Relaxed surfaces of Si2B11P (Cm)

Miller indices refer to the conventional cell with roughly a = 10.7 Å, b = 6.1 Å, c = 5.5 Å, beta = 132.7°. A slab's termination, or an adsorbate's site, needn't be the most stable one. Unless it was free, the lattice is the bulk crystal's, which may come from another functional.

A (001) slab (33 B, 3 P and 6 Si atoms), relaxed in r2SCAN with the first 16 atoms held:
42
Lattice="6.107 0 0 -3.0535 5.3886 0 0 0 25.6021" pbc="T T F"
B 3.053 1.266 10.56
Si 0 0.45 10.951
B 3.053 3.926 11.421
B 1.612 1.455 11.527
B 4.495 1.455 11.527
B -1.576 3.11 12.119
B 1.576 3.11 12.119
B 3.053 0.657 12.234
P 0 4.13 12.69
B 2.023 1.705 13.253
B 4.084 1.705 13.253
Si 3.053 3.515 13.42
B 0.949 1.181 14.52
B 5.158 1.181 14.52
B 3.053 5.038 14.651
Si 0 4.223 15.042
Si 3.053 2.072 7.027
B 3.053 0.037 7.343
B -1.328 3.107 7.455
B 1.328 3.107 7.455
B -1.459 4.721 8.037
B 1.459 4.721 8.037
B 0 2.254 8.156
P 0 0.337 8.573
B -1.006 3.315 9.194
B 1.006 3.315 9.194
Si 0 5.129 9.351
B 2.109 2.793 10.431
B 3.998 2.793 10.431
B 0 2.307 15.541
B -1.614 5.232 15.611
B 1.614 5.232 15.611
B 1.478 1.495 16.226
B 4.629 1.495 16.226
B 3.053 4.399 16.297
P 3.053 2.487 16.688
B 0.955 0.098 17.343
B 5.152 0.098 17.343
Si 0 1.967 17.585
B -1.063 4.531 18.231
B 1.063 4.531 18.231
B 0 3.532 18.733

A (010) slab (44 B, 4 P and 8 Si atoms), relaxed in r2SCAN:
56
Lattice="5.5648 0 0 -1.7409 7.923 0 0 0 25.8356" pbc="T T F"
B -0.909 7.619 6.974
B 5.048 0.481 7.143
B 3.365 6.825 7.52
B 0.766 1.49 7.582
B -0.737 6.311 8.235
Si 2.156 0.164 8.332
P 3.794 3.122 8.261
Si 0.063 4.414 8.28
B 2.312 7.82 8.399
B 4.822 1.523 8.501
B 3.279 6.51 9.301
B 0.78 1.297 9.442
B 4.937 0.311 9.845
B -0.81 7.41 9.813
B 2.801 3.459 9.891
B 1.245 4.247 9.906
B 2.677 5.246 10.338
B 1.368 2.545 10.478
Si 3.8 0.661 11.432
B 2.856 2.391 11.399
B 0.41 3.762 11.375
Si 4.04 4.036 11.352
B 1.228 5.339 11.363
P 0.275 7.056 11.394
B 1.362 2.551 12.352
B 2.697 5.265 12.403
B 1.258 4.285 12.807
B 2.817 3.475 12.862
B 4.911 0.324 13.028
B -0.835 7.436 12.974
B 0.785 1.303 13.432
B 3.274 6.513 13.484
P 3.928 3.094 14.442
Si 0.147 4.623 14.403
B -0.797 6.352 14.437
Si 2.128 0.075 14.484
B 4.881 1.378 14.473
B 2.322 7.723 14.46
B 3.28 6.506 15.357
B 0.765 1.284 15.498
B 4.898 0.286 15.929
B -0.852 7.421 15.945
B 2.843 3.448 16.023
B 1.284 4.272 15.99
B 2.692 5.259 16.393
B 1.367 2.549 16.534
B 1.169 5.485 17.335
B 0.4 3.859 17.437
Si 4.068 4.125 17.504
Si 3.716 0.452 17.555
B 2.915 2.35 17.601
P 0.141 7.084 17.574
B 1.453 2.863 18.315
B 2.678 5.452 18.254
B 1.395 4.442 18.692
B 2.744 3.657 18.862

A (111) slab (88 B, 8 P and 16 Si atoms), relaxed in r2SCAN with the first 42 atoms held:
112
Lattice="8.2621 0 0 -0.4067 12.3805 0 0 0 24.2493" pbc="T T F"
P 6.187 2.805 10.544
P 5.984 8.995 10.544
B 1.501 1.837 10.631
B 1.297 8.027 10.631
B 1.568 3.64 10.709
B 1.364 9.831 10.709
B 3.208 1.379 10.807
B 6.854 5.936 10.753
B 3.005 7.569 10.807
B 6.651 12.126 10.753
B 3.199 4.24 10.882
B 2.995 10.431 10.882
B 4.274 2.852 10.976
B 4.071 9.043 10.976
B 1.067 2.748 12.125
B 0.864 8.938 12.125
B 2.09 1.323 12.25
B 1.886 7.513 12.25
B 2.118 4.189 12.312
B 1.915 10.379 12.312
B 6.449 5.849 12.445
B 6.245 12.039 12.445
B 3.863 3.842 12.497
B 3.66 10.032 12.497
Si 4.011 1.763 12.644
Si 7.394 2.764 12.564
Si 3.807 7.953 12.644
Si 7.191 8.954 12.564
P 1.47 5.835 13.176
P 1.266 12.025 13.176
B 5.316 0.48 13.342
B 5.045 4.866 13.263
B 5.112 6.67 13.342
B 4.842 11.057 13.263
B 2.34 2.775 13.385
B 6.753 4.408 13.44
B 2.137 8.966 13.385
B 6.55 10.599 13.44
B 6.947 1.08 13.514
B 6.744 7.27 13.514
B 7.819 5.882 13.608
B 7.615 12.072 13.608
B 2.031 9.102 6.74
Si 5 2.022 7.029
B 2.938 7.709 6.98
B 3.002 10.452 7.009
Si 4.798 8.177 7.071
B 4.92 4.003 7.23
B 4.602 10.165 7.314
B 3.205 1.402 7.382
B 3.322 4.412 7.433
B 7.419 5.946 7.491
Si 0.289 9.078 7.479
B 7.165 12.139 7.503
P 2.485 6.062 7.779
P 2.281 12.05 7.822
Si 0.805 2.883 7.941
B 6.294 0.737 8.009
B 6.102 4.974 7.984
B 6.084 6.871 8.016
B 5.799 11.185 7.979
B 2.827 2.894 8.085
B 7.878 4.51 8.212
B 3.105 9.082 8.167
B 7.558 10.671 8.172
B 8.027 1.209 8.27
B 7.777 7.423 8.25
B 0.62 6.034 8.375
B 0.39 12.161 8.359
B 5.609 5.917 9.461
B 5.387 12.146 9.463
B 6.646 4.468 9.623
B 6.397 10.67 9.614
B 6.852 1.192 9.665
B 6.646 7.375 9.661
B 2.803 2.802 9.831
B 2.704 9.001 9.811
B 0.337 0.791 9.898
Si 3.666 5.915 9.895
B 0.134 7.032 9.878
Si 3.445 12.119 9.902
Si 0.067 11.096 10.03
Si 0.306 4.976 10.076
B 4.601 5.776 14.767
B 4.388 11.982 14.767
B 5.822 1.119 14.946
B 5.598 4.31 14.891
B 5.617 7.278 14.927
B 5.399 10.517 14.874
B 1.853 2.672 14.955
B 1.418 8.883 14.999
B 7.607 0.671 15.169
B 7.349 6.86 15.164
B 2.978 8.755 15.217
Si 7.566 4.73 15.314
Si 2.682 5.738 15.313
Si 7.389 10.885 15.327
Si 2.448 11.968 15.288
B 6.004 5.84 15.734
B 1.846 7.447 15.718
B 5.829 12.033 15.679
B 0.563 1.734 15.79
P 4.766 8.878 15.754
P 5.145 2.697 15.924
B 0.587 3.431 15.911
B 0.235 7.899 15.855
B 1.771 10.245 15.933
B 2.219 1.27 16.002
B 3.244 2.648 16.093
B 2.196 4.003 16.075
B 0.306 9.573 16.134
B 1.703 2.592 16.849

A (20-1) slab (66 B, 6 P and 12 Si atoms), relaxed in r2SCAN with the first 28 atoms held:
84
Lattice="6.107 0 0 0 8.7975 0 0 0 27.8046" pbc="T T F"
Si 0 2.119 11.872
Si 3.053 6.518 11.872
B 3.053 1.002 12.535
B 3.053 2.782 12.486
B 0 5.401 12.535
B 0 7.181 12.486
B 1.612 1.953 13.018
B 4.495 1.953 13.018
B 1.442 6.351 13.018
B 4.665 6.351 13.018
B 2.023 0.439 13.884
B 4.084 0.439 13.884
B 2.104 3.467 13.863
B 4.003 3.467 13.863
B 1.03 4.838 13.884
B 5.077 4.838 13.884
B 0.949 7.865 13.863
B 5.158 7.865 13.863
B 1.576 2.01 14.775
B 4.531 2.01 14.775
B 1.478 6.409 14.775
B 4.629 6.409 14.775
B 3.053 2.959 15.276
B 0 7.358 15.276
Si 3.053 0.949 15.629
Si 0 5.348 15.629
P 0 1.854 15.933
P 3.053 6.253 15.933
Si 3.053 1.071 7.051
Si 0 3.215 7.219
B 3.053 4.874 7.485
B 0 1.164 7.614
B 0 8.231 7.572
B 3.053 3.148 7.662
B 1.46 0.204 7.966
B 4.647 0.204 7.966
B 1.612 4.142 7.979
B 4.495 4.142 7.979
B 2.087 5.848 8.644
B 4.02 5.848 8.644
B 1.049 7.322 8.646
B 5.058 7.322 8.646
B 0.975 1.519 9.075
B 5.132 1.519 9.075
B 2.029 2.848 9.084
B 4.078 2.848 9.084
B 1.562 4.481 9.745
B 4.545 4.481 9.745
B 1.495 8.781 9.77
B 4.612 8.781 9.77
B 3.053 5.47 10.155
B 0 0.866 10.357
Si 0 7.667 10.543
Si 3.053 3.516 10.704
P 0 4.311 10.915
P 3.053 8.643 10.939
Si 3.053 4.141 16.869
Si 0 8.445 16.921
B 3.053 0.23 17.412
B 0 3.104 17.415
B 0 4.862 17.57
B 3.053 7.299 17.639
B 1.446 3.976 18.014
B 4.661 3.976 18.014
B 1.615 8.273 18.048
B 4.492 8.273 18.048
B 2.118 1.052 18.645
B 3.989 1.052 18.645
B 1.051 2.383 18.598
B 5.056 2.383 18.598
B 0.988 5.401 19.085
B 5.119 5.401 19.085
B 2.06 6.878 19.129
B 4.047 6.878 19.129
B 1.531 3.651 19.808
B 4.576 3.651 19.808
B 1.6 8.609 19.807
B 4.507 8.609 19.807
B 3.053 0.899 20.127
B 0 4.423 20.168
Si 0 2.323 20.33
P 3.053 2.942 20.893
P 0 0.142 20.96
Si 3.053 7.578 20.981

A (110) slab (66 B, 6 P and 12 Si atoms), relaxed in r2SCAN with the first 28 atoms held:
84
Lattice="6.1936 0 0 0.3705 8.9879 0 0 0 27.2987" pbc="T T F"
Si 0.121 0.098 11.697
Si 3.403 4.592 11.697
B 0.288 3.838 12.094
B 3.57 8.332 12.094
B 3.212 1.136 12.234
B 0.3 5.63 12.234
B 4.65 0.135 12.75
B 1.738 4.629 12.75
B 1.789 0.247 12.761
B 5.071 4.741 12.761
B 1.224 3.155 13.598
B 5.617 3.303 13.588
B 4.506 7.649 13.598
B 2.706 7.797 13.588
B 2.21 1.721 13.689
B 5.492 6.215 13.689
Si 4.292 1.871 13.761
Si 1.381 6.365 13.761
B 4.669 0.072 14.575
B 1.805 0.208 14.554
B 1.757 4.566 14.575
B 5.087 4.702 14.554
B 0.299 3.703 15.045
B 3.581 8.197 15.045
B 3.225 0.979 15.321
B 0.314 5.473 15.321
P 0.139 0.233 15.602
P 3.421 4.727 15.602
Si 3.262 1.249 6.921
Si 0.41 7.988 6.969
B 0.146 2.8 7.4
B 3.503 6.455 7.414
B 0.16 1.083 7.549
B 3.479 8.149 7.532
B 1.637 2.04 7.855
B 4.882 2.119 7.905
B 4.981 7.077 7.87
B 2.033 7.193 7.897
B 5.333 3.812 8.559
Si 1.263 3.981 8.603
B 4.423 5.391 8.553
B 2.547 5.56 8.56
B 1.151 0.807 9.051
B 5.493 0.936 9.057
B 2.475 8.402 9.118
Si 4.539 8.571 9.155
B 4.975 2.455 9.737
B 4.944 6.691 9.723
B 2.035 6.827 9.726
B 1.68 2.335 9.76
B 3.46 5.803 10.105
B 0.22 1.544 10.342
B 0.246 3.252 10.441
B 3.461 7.543 10.524
P 3.325 2.471 10.794
P 0.392 6.881 10.763
Si 3.495 6.841 16.518
Si 0.228 2.444 16.554
B 3.322 1.789 16.851
B 0.377 7.791 16.946
B 0.357 6.057 17.009
B 3.338 3.537 17.182
B 4.769 2.499 17.606
B 1.888 2.604 17.611
B 1.84 6.852 17.591
B 5.141 6.993 17.601
B 4.228 0.944 18.168
B 2.466 1.084 18.162
B 5.596 8.57 18.208
Si 1.537 8.717 18.217
B 1.341 5.539 18.737
B 5.684 5.718 18.726
B 2.282 3.924 18.786
Si 4.425 4.076 18.908
B 4.769 2.051 19.445
B 1.811 2.162 19.412
B 5.115 7.393 19.429
B 1.959 7.241 19.494
B 3.274 1.08 19.693
B 0.375 8.425 19.788
B 0.435 6.664 19.85
B 3.262 2.86 20.036
P 0.176 1.426 20.471
P 3.541 8.05 20.47

A (22-1) slab (44 B, 4 P and 8 Si atoms), relaxed in r2SCAN with the first 28 atoms held:
56
Lattice="6.1936 0 0 -2.8123 8.3359 0 0 0 22.7239" pbc="T T F"
B 3.471 6.797 9.543
B -1.273 7.822 9.468
B 2.061 7.919 9.524
B 5.293 1.322 9.623
Si 1.182 1.487 9.651
B 3.383 3.723 9.669
P 0.311 4.88 9.809
Si 0.392 7.181 10.304
B 0.102 0.002 10.468
B 4.308 2.437 10.529
B 3.397 5.325 10.471
B 2.507 2.552 10.624
B -1.353 4.154 10.552
B 1.977 4.252 10.649
B 4.822 3.146 12.075
B 1.961 3.243 12.131
B 3.372 2.121 12.15
B 2.382 4.982 12.23
Si -1.729 5.147 12.259
B 0.471 7.383 12.276
P 0.212 0.205 12.417
Si 0.293 2.505 12.911
B 3.298 0.649 13.079
B 3.384 3.662 13.076
B 1.396 6.097 13.137
B -0.404 6.212 13.231
B 1.929 7.814 13.16
B -0.934 7.912 13.256
Si 1.19 6.109 6.78
B 1.486 4.139 6.876
P 3.248 1.165 7.026
B -1.144 4.302 7.046
B -0.782 5.969 7.182
B 0.125 3.182 7.311
B 0.109 0.096 7.377
Si 3.263 3.394 7.434
B 1.631 0.513 7.934
B 0.249 4.739 7.95
B -1.797 7.092 7.929
B 0.061 1.677 7.98
B 2.527 7.179 7.955
B 4.806 0.594 8.054
B 0.428 5.786 14.742
B 1.876 6.844 14.718
B -0.987 6.911 14.738
B 2.272 0.344 14.825
B 0.348 2.753 14.849
Si 4.39 0.574 14.943
P 3.522 3.837 15.113
B 1.081 1.375 15.432
Si 3.543 6.072 15.36
B 0.434 7.354 15.434
B 1.704 3.47 15.509
B 0.33 4.332 15.602
B -0.505 1.652 15.915
B -0.939 3.268 15.93

A (10-1) slab (88 B, 8 P and 16 Si atoms), relaxed in r2SCAN with the first 42 atoms held:
112
Lattice="8.112 0 0 0 12.2139 0 0 0 24.5904" pbc="T T F"
P 5.896 0 10.777
P 5.896 6.107 10.777
B 2.426 0.949 10.87
B 2.426 5.158 10.87
B 2.426 7.056 10.87
B 2.426 11.265 10.87
B 0.714 1.442 11.141
Si 4.997 3.053 11.097
B 0.714 4.665 11.141
B 0.714 7.549 11.141
Si 4.997 9.16 11.097
B 0.714 10.772 11.141
B 7.78 0 11.348
B 7.78 6.107 11.348
B 2.901 0 12.295
B 2.901 6.107 12.295
B 1.845 1.478 12.487
B 1.845 4.629 12.487
B 1.845 7.585 12.487
B 1.845 10.736 12.487
B 0.059 1.03 12.757
B 0.059 5.077 12.757
B 0.059 7.137 12.757
B 0.059 11.184 12.757
Si 4.79 0 12.855
B 5.691 3.053 12.928
Si 4.79 6.107 12.855
B 5.691 9.16 12.928
P 2.437 3.053 13.494
P 2.437 9.16 13.494
B 7.079 2.104 13.588
B 7.079 4.003 13.588
B 7.079 8.211 13.588
B 7.079 10.11 13.588
Si 1.538 0 13.814
Si 1.538 6.107 13.814
B 5.367 1.612 13.859
B 5.367 4.495 13.859
B 5.367 7.719 13.859
B 5.367 10.602 13.859
B 4.321 3.053 14.066
B 4.321 9.16 14.066
B 1.527 0 6.694
B 0.534 1.372 6.989
B 0.534 10.842 6.989
B 0.217 4.352 7.346
B 7.011 5.243 7.292
B 7.011 6.971 7.292
B 0.217 7.862 7.346
B 7.022 0.907 7.394
B 7.022 11.307 7.394
Si 3.225 0 7.585
B 4.586 3.052 7.701
B 4.586 9.162 7.701
P 1.188 2.896 7.988
Si 3.02 6.107 7.976
P 1.188 9.318 7.988
B 5.9 2.034 8.098
B 5.909 4.083 8.135
B 5.909 8.131 8.135
B 5.9 10.18 8.098
Si 0.603 6.107 8.303
Si 0.451 0 8.411
B 4.12 1.589 8.401
B 4.092 4.502 8.425
B 4.092 7.712 8.425
B 4.12 10.625 8.401
B 3.081 3.036 8.611
B 3.081 9.178 8.611
B 6.34 3.058 9.548
B 6.34 9.155 9.548
B 5.281 1.561 9.748
B 5.281 10.653 9.748
B 5.285 4.55 9.76
B 5.285 7.663 9.76
B 3.501 2.02 10.036
B 3.491 4.059 10.047
B 3.491 8.154 10.047
B 3.501 10.194 10.036
Si 0.124 3.046 10.135
Si 0.124 9.168 10.135
B 1.062 0 10.227
B 1.068 6.107 10.208
B 7.533 3.026 15.08
B 7.533 9.188 15.08
B 6.522 4.499 15.227
B 6.522 7.715 15.227
B 6.449 1.617 15.259
B 6.449 10.597 15.259
B 2.381 6.107 15.427
B 4.683 2.163 15.503
B 4.766 4.077 15.503
B 4.766 8.137 15.503
B 4.683 10.05 15.503
Si 1.393 3.055 15.617
Si 1.393 9.159 15.617
B 2.249 0 15.685
P 7.262 0 15.889
P 7.248 6.107 16.005
B 3.245 1.527 16.124
B 3.245 10.687 16.124
B 3.659 5.211 16.172
B 3.659 7.003 16.172
B 1.993 4.73 16.436
B 1.993 7.484 16.436
B 0.97 6.107 16.548
B 0.807 0 16.749
B 1.794 1.329 16.67
B 1.794 10.885 16.67
Si 6.187 3.086 16.802
Si 6.187 9.128 16.802
B 2.57 6.107 17.212

A (11-1) slab (33 B, 3 P and 6 Si atoms), relaxed in r2SCAN with the first 14 atoms held:
42
Lattice="5.3547 0 0 -0.1148 6.1925 0 0 0 24.7956" pbc="T T F"
B 4.018 3.63 10.92
B 0.188 4.583 11.045
B 0.168 2.782 11.183
P 3.133 0.541 11.606
B 4.045 5.089 11.902
B 4.06 2.225 12.033
B 1.271 3.667 12.307
B 3.01 3.626 12.401
B 0.313 5.1 12.741
B 0.308 2.239 12.837
Si 1.364 0.589 13.159
B 4.185 2.632 13.771
B 0.376 3.663 13.866
Si 4.016 4.712 13.875
B 0.734 0.382 7.033
B 2.097 1.188 7.192
B 1.984 5.795 7.227
P 4.897 3.514 7.416
B 0.637 1.925 7.79
B 0.559 5.082 7.954
B 3.262 0.395 8.287
B 4.97 0.359 8.336
B 2.333 1.89 8.721
B 2.189 5.129 8.797
Si 3.316 3.539 9.07
B 0.708 5.58 9.702
B 2.34 0.401 9.819
Si 0.64 1.486 9.775
B 2.154 0.699 14.997
B 3.655 1.652 15.144
B 3.54 6.015 15.268
P 1.143 3.784 15.633
B 2.155 2.164 15.993
B 2.054 5.441 16.057
B 4.742 0.732 16.424
B 1.121 0.705 16.456
B 3.761 2.218 16.888
B 3.658 5.482 16.988
Si 4.872 3.832 17.269
B 2.139 6.096 17.636
B 3.629 0.762 17.755
Si 1.939 1.869 18.076

A (40-1) slab (44 B, 4 P and 8 Si atoms), relaxed in r2SCAN with the first 28 atoms held:
56
Lattice="6.107 0 0 3.0535 8.4615 0 0 0 22.7549" pbc="T T F"
B 3.053 4.314 9.465
B 4.495 5.297 9.529
B 7.719 5.297 9.529
B 3.053 0.907 9.718
B 4.084 7.03 9.727
B 8.13 7.03 9.727
P 6.107 2.186 9.844
Si 6.107 4.484 10.353
B 3.053 5.777 10.481
Si 3.053 2.735 10.624
B 5.158 8.122 10.556
B 7.056 8.122 10.556
B 1.576 1.374 10.684
B 4.531 1.374 10.684
B 1.612 0.38 12.134
B 4.495 0.38 12.134
B 6.107 7.858 12.071
B 2.023 2.113 12.332
B 4.084 2.113 12.332
B 6.107 4.451 12.323
P 3.053 5.73 12.449
Si 3.053 8.029 12.959
B 3.053 0.86 13.086
B 5.158 3.205 13.162
B 7.056 3.205 13.162
Si 6.107 6.279 13.229
B 4.629 4.918 13.29
B 7.585 4.918 13.29
B 6.107 0.801 6.843
B 1.382 1.638 6.929
B 4.725 1.638 6.929
P 6.107 7.013 7.043
B 1.373 3.175 7.374
B 4.734 3.175 7.374
B 3.053 5.812 7.394
Si 3.053 0.825 7.662
B 6.107 2.237 7.89
B 2.109 4.54 7.963
B 3.998 4.54 7.963
Si 3.053 7.704 7.993
B 4.596 6.299 8.064
B 7.618 6.299 8.064
B 6.107 2.91 14.753
B 1.454 3.943 14.762
B 4.653 3.943 14.762
B 5.077 5.69 14.924
B 7.137 5.69 14.924
P 3.053 0.91 15.047
B 3.053 8.059 14.974
B 6.107 4.464 15.428
B 4.248 7.016 15.476
B 7.966 7.016 15.476
Si 3.053 3.119 15.573
B 1.486 0.125 15.764
B 4.621 0.125 15.764
Si 6.107 1.359 16.112

A (100) slab (33 B, 3 P and 6 Si atoms), relaxed in r2SCAN with the first 14 atoms held:
42
Lattice="5.5648 0 0 0 6.107 0 0 0 25.052" pbc="T T F"
P 0.27 3.053 10.821
B 4.724 1.478 11.184
B 4.724 4.629 11.184
B 2.328 0 11.483
Si 0.39 0 11.768
B 3.167 1.442 12
B 3.167 4.665 12
Si 2.062 3.053 12.348
B 4.605 1.03 12.986
B 4.605 5.077 12.986
B 3.145 0 13.066
B 1.111 3.053 14.073
B 5.182 2.104 14.23
B 5.182 4.003 14.23
P 3.81 0 6.757
B 2.801 1.48 7.364
B 2.801 4.627 7.364
B 0.408 3.053 7.629
Si 3.984 3.053 7.603
B 1.263 1.649 8.06
B 1.263 4.458 8.06
Si 0.11 0 8.275
B 2.706 2.07 9.07
B 2.706 4.037 9.07
B 1.265 3.053 9.163
B 4.765 0 10.082
B 3.277 0.947 10.268
B 3.277 5.16 10.268
P 2.207 0 14.777
B 1.08 1.564 15.126
B 1.08 4.543 15.126
B 4.274 3.053 15.483
Si 2.335 3.053 15.672
B 5.096 1.593 16.007
B 5.096 4.514 16.007
Si 3.913 0 16.442
B 1.014 2.069 16.94
B 5.195 3.053 16.927
B 1.014 4.038 16.94
B 1.932 1.007 17.835
B 1.932 5.1 17.835
B 2.982 0 18.275

A (31-2) slab (55 B, 5 P and 10 Si atoms), relaxed in r2SCAN with the first 26 atoms held:
70
Lattice="5.3547 0 0 1.7575 10.0005 0 0 0 26.1531" pbc="T T F"
B 6.309 8.904 10.846
B 0.68 1.46 10.9
Si 1.026 4.769 11.025
Si 3.613 6.952 11.21
B 2.557 8.59 11.586
B 1.763 0.11 11.682
B 3.502 0.034 11.751
B 4.537 1.574 11.888
P 3.51 3.197 12.286
B 6.434 8.57 12.599
B 0.804 1.243 12.66
B 5.899 5.417 12.81
B 4.395 6.298 12.913
B 2.625 9.473 13.105
B 4.437 4.562 13.36
B 5.92 7.119 13.414
Si 4.508 0.428 13.539
Si 1.741 2.611 13.724
B 6.04 4.248 14.1
B 1.648 5.769 14.196
B 3.387 5.693 14.265
B 4.422 7.233 14.402
P 3.395 8.856 14.801
B 4.562 4.229 15.113
B 6.044 6.902 15.174
B 4.027 1.075 15.324
P 5.536 1.905 7.2
B 1.522 0.637 7.263
B 4.546 9.736 7.625
B 2.495 4.142 7.895
B 1.11 4.944 8.02
B 3.34 7.207 7.959
B 4.635 8.17 8.104
B 1.078 3.249 8.325
B 2.591 5.772 8.392
Si 2.817 9.097 8.474
Si 3.76 1.241 8.604
B 2.697 2.891 9.037
B 3.66 4.418 9.174
B 5.383 4.373 9.241
B 1.058 5.953 9.384
P 5.392 7.561 9.782
B 1.216 2.892 10.087
B 2.695 5.576 10.164
B 2.406 9.762 10.285
B 4.5 0.625 10.395
B 2.747 3.795 10.579
B 2.513 1.959 15.464
B 6.118 5.139 15.62
B 2.549 0.221 15.87
B 4.027 2.793 15.949
Si 4.372 6.072 16.031
Si 1.635 8.254 16.268
B 5.915 9.892 16.617
B 5.123 1.44 16.728
B 1.518 1.336 16.824
B 2.515 2.86 16.992
P 1.582 4.562 17.357
B 4.393 9.906 17.663
B 4.136 2.584 17.76
B 3.954 6.699 17.786
B 4.013 0.913 17.939
B 2.554 7.624 17.922
B 4.011 8.385 18.378
B 2.561 5.918 18.467
Si 4.991 4.185 18.563
Si 2.361 1.732 18.802
B 1.285 7.138 18.843
B 5.024 7.17 19.08
B 4.076 5.754 19.264
